Relaxed structures from a DFT study of an O vacancy near the interface of SiO2 on Si(001) (model 2)

They can include metastable forms and reference structures, such as a clean host or a free molecule. Learned potentials proposed many of the starting structures, and made any amorphous part.

A reaction's end (FH7O83Si167), relaxed in HSE06:
258
Lattice="12.1738 0 0 0 12.1738 0 0.0833 -0.0539 29.9199" pbc="T T T"
H 12.086 8.163 0.063
Si 9.037 6.945 0.231
Si 7.023 10.748 0.55
Si 4.093 5.257 0.684
O 7.825 7.928 0.689
Si 0.928 0.41 0.826
O 8.585 5.574 0.954
Si 10.041 3.014 1.108
O 3.879 6.806 1.086
Si 11.135 7.753 1.108
H 3.518 1.231 1.169
Si 4.906 1.758 1.242
Si 12.174 4.102 1.234
O 2.039 11.434 1.162
Si 10.907 11.644 1.276
O 2.979 9.107 1.901
Si 7.303 8.85 1.958
Si 6.148 0.054 2.225
Si 1.122 2.342 2.298
Si 8.725 4.594 2.257
Si 4.734 3.763 2.378
Si 3.534 7.662 2.431
Si 9.917 1.153 2.493
Si 12.038 6.073 2.478
Si 10.985 9.656 2.478
Si 2.507 10.57 2.467
Si 6.729 4.279 3.55
Si 5.579 8.016 3.523
Si 7.926 0.668 3.645
Si 9.022 9.199 3.63
Si 4.35 11.503 3.622
Si 2.948 3.012 3.679
Si 1.784 6.686 3.71
Si 10.264 5.466 3.837
Si 0.628 10.229 3.835
Si 11.642 1.821 3.878
Si 6.123 6.138 4.903
Si 3.672 1.173 4.974
Si 7.302 2.485 4.997
Si 2.384 4.846 5.049
Si 4.932 9.727 5.027
Si 8.486 11.004 5.025
Si 9.63 7.362 5.051
Si 0.042 12.115 5.131
Si 10.967 3.662 5.163
Si 1.213 8.439 5.174
Si 5.48 1.839 6.349
Si 4.282 5.49 6.306
Si 1.889 0.573 6.415
Si 9.107 3.043 6.427
Si 7.849 6.717 6.409
Si 11.491 7.901 6.435
Si 3.094 9.107 6.404
Si 6.698 10.373 6.408
Si 10.329 11.551 6.405
Si 0.612 4.281 6.485
Si 6.088 0.024 7.737
Si 4.875 3.67 7.71
Si 3.673 7.284 7.738
Si 9.732 1.204 7.761
Si 1.246 2.408 7.765
Si 8.496 4.885 7.76
Si 12.136 6.102 7.812
Si 7.275 8.547 7.768
Si 10.931 9.742 7.782
Si 2.477 10.933 7.774
Si 7.912 0.595 9.106
Si 11.58 1.789 9.111
Si 3.062 3.048 9.107
Si 6.682 4.261 9.114
Si 10.313 5.477 9.146
Si 1.827 6.731 9.11
Si 5.456 7.934 9.12
Si 9.102 9.14 9.126
Si 0.614 10.349 9.111
Si 4.286 11.588 9.118
Si 10.939 3.613 10.447
Si 2.439 4.89 10.436
Si 3.656 1.217 10.489
Si 7.273 2.4 10.452
Si 6.095 6.117 10.453
Si 9.723 7.334 10.481
Si 1.222 8.55 10.496
Si 4.87 9.773 10.482
Si 8.525 10.968 10.493
Si 12.188 12.149 10.508
Si 9.108 2.967 11.783
Si 0.6 4.269 11.761
Si 4.273 5.501 11.788
Si 7.9 6.748 11.829
Si 11.541 7.959 11.841
Si 3.042 9.206 11.849
Si 6.693 10.387 11.837
Si 1.848 0.58 11.873
Si 5.47 1.81 11.861
Si 10.362 11.528 11.877
Si 8.481 4.829 13.043
Si 1.24 2.469 13.119
Si 12.124 6.085 13.102
Si 3.699 7.354 13.107
Si 9.709 1.172 13.207
Si 4.887 3.687 13.159
Si 7.363 8.616 13.205
Si 10.985 9.739 13.32
Si 2.421 10.95 13.339
Si 6.019 12.143 13.253
Si 1.812 6.763 14.332
Si 11.594 1.857 14.445
Si 10.255 5.414 14.398
Si 3.062 3.082 14.48
Si 6.74 4.269 14.497
Si 5.525 7.975 14.48
Si 7.861 0.531 14.575
Si 9.149 9.162 14.699
Si 4.247 11.519 14.738
Si 0.602 10.355 14.773
Si 2.487 5.019 15.676
Si 7.381 2.447 15.836
Si 10.97 3.666 15.793
Si 6.375 6.214 15.765
Si 9.432 7.08 15.825
Si 3.639 1.32 15.925
Si 12.156 0.19 15.976
Si 1.157 8.325 15.961
Si 4.855 9.578 16.084
Si 8.489 10.993 16.119
O 7.892 6.647 16.389
Si 4.233 6.059 16.95
Si 0.481 4.814 16.96
Si 11.589 7.018 17.046
Si 10.104 0.288 17.176
Si 5.531 1.991 17.172
Si 9.341 2.594 17.155
Si 1.73 1.135 17.288
Si 3.216 8.222 17.26
Si 6.746 9.977 17.5
O 5.237 3.328 18.043
O 5.972 0.854 18.239
H 2.088 0.142 18.329
Si 1.37 3.253 18.459
O 9.085 3.258 18.644
Si 4.26 4.468 18.633
O 11.472 7.587 18.579
O 10.481 10.019 18.77
O 3.003 8.49 18.876
O 2.822 3.799 18.975
Si 5.977 11.601 18.979
O 8.944 7.973 19.294
Si 7.369 8.434 19.297
Si 10.614 11.565 19.25
Si 10.458 8.536 19.383
O 6.38 7.137 19.469
O 4.492 11.336 19.579
O 0.506 2.973 19.796
F 10.746 5.201 19.763
O 12.115 11.831 19.826
O 4.922 4.978 20.016
Si 8.939 3.074 20.245
O 6.973 11.635 20.252
O 7.978 1.808 20.518
H 11.093 5.708 20.48
Si 2.998 8.304 20.484
H 7.174 9.22 20.532
O 9.588 11.849 20.473
Si 5.474 6.375 20.595
O 2.369 0.024 20.83
O 10.34 2.658 20.929
O 11.086 8.655 20.865
Si 8.163 0.271 20.966
O 8.286 4.347 21.007
O 4.183 7.296 20.955
O 1.526 7.827 20.976
Si 3.674 11.248 20.963
Si 0.792 -0.025 21.17
Si 11.917 2.744 21.184
O 3.24 9.719 21.2
Si 0.086 7.927 21.699
O 0.29 1.362 21.811
O 11.711 6.393 21.817
O 6.388 5.96 21.873
O 4.587 11.678 22.216
O 12.202 3.884 22.277
Si 7.358 4.721 22.286
O 0.604 10.987 22.251
H 8.078 0.113 22.419
O 6.545 3.39 22.733
Si 11.98 5.295 22.984
O 0.123 8.647 23.148
Si 12.213 10.224 23.535
O 8.238 5.163 23.579
O 1.13 5.782 23.733
Si 4.613 -0.023 23.754
O 4.971 1.541 23.75
O 10.7 10.737 23.791
O 10.782 5.339 24.039
Si 6.098 2.627 24.086
O 3.158 11.889 24.405
Si 9.406 4.78 24.634
O 5.72 11.374 24.62
O 7.339 1.874 24.819
O 9.575 3.174 24.765
O 0.965 10.506 24.835
O 8.207 10.615 24.792
O 3.219 5.222 25.017
O 5.595 6.339 24.958
O 6.321 8.861 24.969
Si 9.722 11.088 25.029
O 5.456 3.726 25.067
O 9.651 0.53 25.223
Si 1.64 5.407 25.208
Si 8.835 1.912 25.448
Si 6.725 10.372 25.361
Si 4.728 5.083 25.494
Si 2.377 10.981 25.478
O 0.958 3.988 25.631
Si 6.024 7.585 25.891
O 3.28 9.707 25.895
O 9.161 5.458 26.084
O 1.267 6.628 26.205
O 10.314 10.187 26.229
O 2.894 2.46 26.552
O 0.434 1.57 26.845
Si 1.365 2.917 26.785
O 7.34 7.229 26.754
O 4.819 7.895 26.918
O 2.127 11.774 26.858
O 8.759 2.209 27.03
O 6.656 10.536 26.988
O 4.72 5.139 27.108
H 3.605 2.626 27.176
Si 8.245 6.012 27.298
Si 3.71 8.993 27.29
O 12.008 8.508 27.505
Si 1.076 7.434 27.598
Si 11.122 9.881 27.581
Si 0.894 0.235 27.677
O 7.281 4.794 27.777
O 2.409 8.294 27.942
O 12.004 11.211 27.859
O 5.398 2.903 28.099
O 1.154 3.7 28.164
Si 5.745 4.493 28.159
O 5.476 0.28 28.285
O 4.412 10.036 28.322
Si 5.82 10.858 28.367
O 9.282 0.16 28.526
Si 8.857 1.72 28.55
O 9.116 6.579 28.544
O 0.896 6.282 28.736
O 9.999 9.797 28.767
Si 5.837 1.66 29.055
O 1.272 0.73 29.174
O 7.43 1.805 29.294
Si 1.29 4.798 29.317
O 9.838 2.66 29.42
O 5.457 5.122 29.607
Si 9.389 11.096 29.602
O 2.848 4.749 29.798

A reaction's end (FH7O83Si167), relaxed in HSE06:
258
Lattice="12.1738 0 0 0 12.1738 0 0.0833 -0.0539 29.9199" pbc="T T T"
H 12.089 8.149 0.067
Si 9.043 6.928 0.231
Si 7.024 10.729 0.546
Si 4.108 5.238 0.679
O 7.829 7.907 0.691
Si 0.933 0.386 0.82
O 8.595 5.553 0.951
Si 10.053 2.993 1.105
O 3.888 6.785 1.084
Si 11.14 7.733 1.111
H 3.523 1.213 1.161
Si 4.911 1.74 1.238
Si 0.013 4.084 1.23
O 2.043 11.41 1.163
Si 10.91 11.62 1.271
O 2.986 9.083 1.901
Si 7.305 8.829 1.958
Si 6.15 0.033 2.221
Si 1.128 2.319 2.294
Si 8.733 4.572 2.252
Si 4.74 3.743 2.377
Si 3.542 7.637 2.43
Si 9.921 1.13 2.489
Si 12.044 6.051 2.478
Si 10.988 9.635 2.48
Si 2.512 10.546 2.466
Si 6.736 4.254 3.549
Si 5.585 7.989 3.525
Si 7.929 0.643 3.642
Si 9.025 9.174 3.631
Si 4.355 11.478 3.621
Si 2.954 2.986 3.677
Si 1.791 6.658 3.709
Si 10.269 5.441 3.836
Si 0.635 10.201 3.834
Si 11.647 1.796 3.874
Si 6.129 6.11 4.906
Si 3.677 1.147 4.974
Si 7.306 2.458 4.996
Si 2.39 4.818 5.05
Si 4.936 9.7 5.028
Si 8.487 10.978 5.024
Si 9.633 7.335 5.051
Si 0.046 12.089 5.124
Si 10.972 3.636 5.161
Si 1.219 8.409 5.174
Si 4.288 5.456 6.31
Si 1.891 0.545 6.41
Si 5.484 1.809 6.351
Si 9.111 3.014 6.426
Si 7.855 6.688 6.413
Si 11.497 7.867 6.435
Si 3.1 9.072 6.406
Si 6.702 10.343 6.412
Si 10.337 11.52 6.398
Si 0.618 4.251 6.485
Si 6.092 -0.006 7.741
Si 4.881 3.636 7.718
Si 3.678 7.248 7.745
Si 9.744 1.172 7.752
Si 1.252 2.378 7.766
Si 8.5 4.854 7.764
Si 12.141 6.068 7.816
Si 7.278 8.516 7.775
Si 10.935 9.71 7.777
Si 2.474 10.901 7.764
Si 7.93 0.56 9.097
Si 11.587 1.757 9.108
Si 3.066 3.013 9.115
Si 6.689 4.226 9.123
Si 1.831 6.691 9.119
Si 5.462 7.895 9.13
Si 9.111 9.107 9.127
Si 0.616 10.312 9.106
Si 4.278 11.554 9.108
Si 10.319 5.438 9.152
Si 7.306 2.36 10.448
Si 3.66 1.176 10.492
Si 10.947 3.574 10.455
Si 2.44 4.849 10.453
Si 6.097 6.075 10.473
Si 9.726 7.296 10.482
Si 1.219 8.514 10.495
Si 4.852 9.74 10.472
Si 8.535 10.937 10.492
Si 12.196 12.114 10.499
Si 5.504 1.752 11.832
Si 9.128 2.931 11.807
Si 0.601 4.22 11.782
Si 4.27 5.459 11.812
Si 7.914 6.703 11.842
Si 11.542 7.916 11.844
Si 6.679 10.359 11.805
Si 1.848 0.535 11.876
Si 3.032 9.167 11.854
Si 10.376 11.503 11.875
Si 1.246 2.413 13.139
Si 4.936 3.614 13.126
Si 8.514 4.794 13.079
Si 12.114 6.041 13.114
Si 3.661 7.316 13.129
Si 9.743 1.135 13.235
Si 7.311 8.588 13.164
Si 6.042 12.102 13.249
Si 10.98 9.705 13.304
Si 2.417 10.91 13.351
Si 3.131 2.974 14.435
Si 1.786 6.682 14.373
Si 11.619 1.817 14.514
Si 6.749 4.236 14.498
Si 10.278 5.397 14.462
Si 5.494 7.942 14.478
Si 7.882 0.501 14.583
Si 9.082 9.184 14.618
Si 4.269 11.474 14.73
Si 0.588 10.292 14.78
Si 2.626 4.911 15.601
Si 9.317 7.124 15.729
Si 7.438 2.429 15.828
Si 6.323 6.176 15.763
Si 3.687 1.254 15.945
Si 11.021 3.653 15.868
Si 12.16 0.106 16.037
Si 1.123 8.253 15.994
Si 4.844 9.544 16.093
Si 8.477 10.963 16.138
O 7.828 6.658 16.361
Si 0.831 4.336 16.942
Si 4.227 5.987 16.991
Si 11.189 7.635 17.083
Si 5.596 1.989 17.163
Si 9.375 2.579 17.201
Si 10.108 0.21 17.268
Si 3.205 8.169 17.261
Si 1.854 0.767 17.363
Si 6.723 9.969 17.527
H 0.729 5.523 17.817
O 5.378 3.352 18.025
O 10.915 8.984 17.965
H 2.257 11.737 18.132
O 6.028 0.858 18.23
F 11.201 6.539 18.27
Si 1.572 2.839 18.51
O 9.1 3.351 18.643
Si 4.302 4.367 18.68
O 3.022 8.473 18.866
O 2.983 3.488 19.039
Si 6.051 11.636 19.023
O 8.858 7.929 19.319
Si 7.285 8.402 19.301
Si 10.182 8.858 19.41
O 6.331 7.081 19.45
Si 10.432 11.754 19.508
O 4.569 11.393 19.639
O 0.522 2.907 19.748
O 9.676 10.339 19.72
O 12.025 11.736 19.874
O 4.892 4.95 20.068
O 7.117 11.79 20.238
Si 8.913 3.284 20.254
Si 3.002 8.303 20.476
O 11.249 8.493 20.529
H 7.038 9.198 20.526
O 7.834 2.126 20.585
Si 5.445 6.362 20.62
O 9.672 0.421 20.657
O 2.329 0.052 20.765
O 10.358 3.029 20.925
Si 8.104 0.605 21.042
O 8.279 4.584 20.989
O 4.191 7.323 20.971
O 1.573 7.749 20.967
Si 3.644 11.28 20.952
O 3.197 9.749 21.147
Si 0.756 -0.018 21.165
Si 11.932 2.803 21.162
Si 0.084 7.839 21.583
O 0.178 1.362 21.759
O 11.695 6.352 21.798
O 6.333 6.012 21.93
O 4.522 11.693 22.232
O 0.207 3.877 22.264
Si 7.364 4.816 22.318
O 0.66 11.046 22.3
H 7.916 0.397 22.479
O 6.6 3.449 22.764
Si 12.022 5.283 22.946
O 12.209 8.663 22.985
Si 12.213 10.197 23.5
O 8.259 5.238 23.605
O 4.985 1.558 23.72
O 1.138 5.81 23.74
Si 4.596 -0.003 23.765
O 10.712 10.739 23.785
O 10.825 5.254 24.011
Si 6.108 2.646 24.083
O 3.147 11.905 24.434
Si 9.433 4.783 24.628
O 5.715 11.383 24.607
O 7.321 1.866 24.836
O 9.539 3.17 24.753
O 0.988 10.396 24.804
O 8.206 10.619 24.772
O 3.222 5.235 25.033
O 5.605 6.34 24.964
O 6.321 8.866 24.96
Si 9.724 11.085 25.018
O 5.442 3.726 25.07
O 9.646 0.526 25.218
Si 1.638 5.409 25.206
Si 6.724 10.38 25.345
Si 8.823 1.905 25.448
Si 4.73 5.091 25.5
Si 2.37 10.941 25.464
O 0.978 3.978 25.626
Si 6.044 7.588 25.888
O 3.311 9.695 25.884
O 9.214 5.458 26.088
O 1.257 6.618 26.216
O 10.31 10.175 26.217
O 2.892 2.416 26.581
O 7.375 7.231 26.729
O 0.434 1.562 26.845
Si 1.37 2.907 26.784
O 2.084 11.721 26.844
O 4.851 7.896 26.932
O 8.763 2.198 27.033
O 6.66 10.54 26.974
O 4.729 5.139 27.116
H 3.617 2.653 27.165
Si 8.273 6.012 27.284
Si 3.728 8.986 27.285
O 12.015 8.509 27.514
Si 1.083 7.432 27.603
Si 11.112 9.872 27.575
Si 0.88 0.22 27.671
O 7.296 4.8 27.758
O 2.423 8.29 27.931
O 11.97 11.215 27.865
O 5.421 2.902 28.093
O 1.153 3.7 28.158
Si 5.765 4.492 28.154
O 5.493 0.278 28.283
O 4.418 10.038 28.317
Si 5.829 10.855 28.357
O 9.273 0.143 28.529
O 9.128 6.573 28.543
Si 8.863 1.707 28.551
O 0.915 6.283 28.749
O 9.985 9.778 28.758
Si 5.85 1.659 29.053
O 1.277 0.704 29.168
O 7.441 1.806 29.304
Si 1.303 4.791 29.314
O 9.855 2.639 29.418
O 5.478 5.108 29.609
Si 9.386 11.076 29.599
O 2.864 4.729 29.79
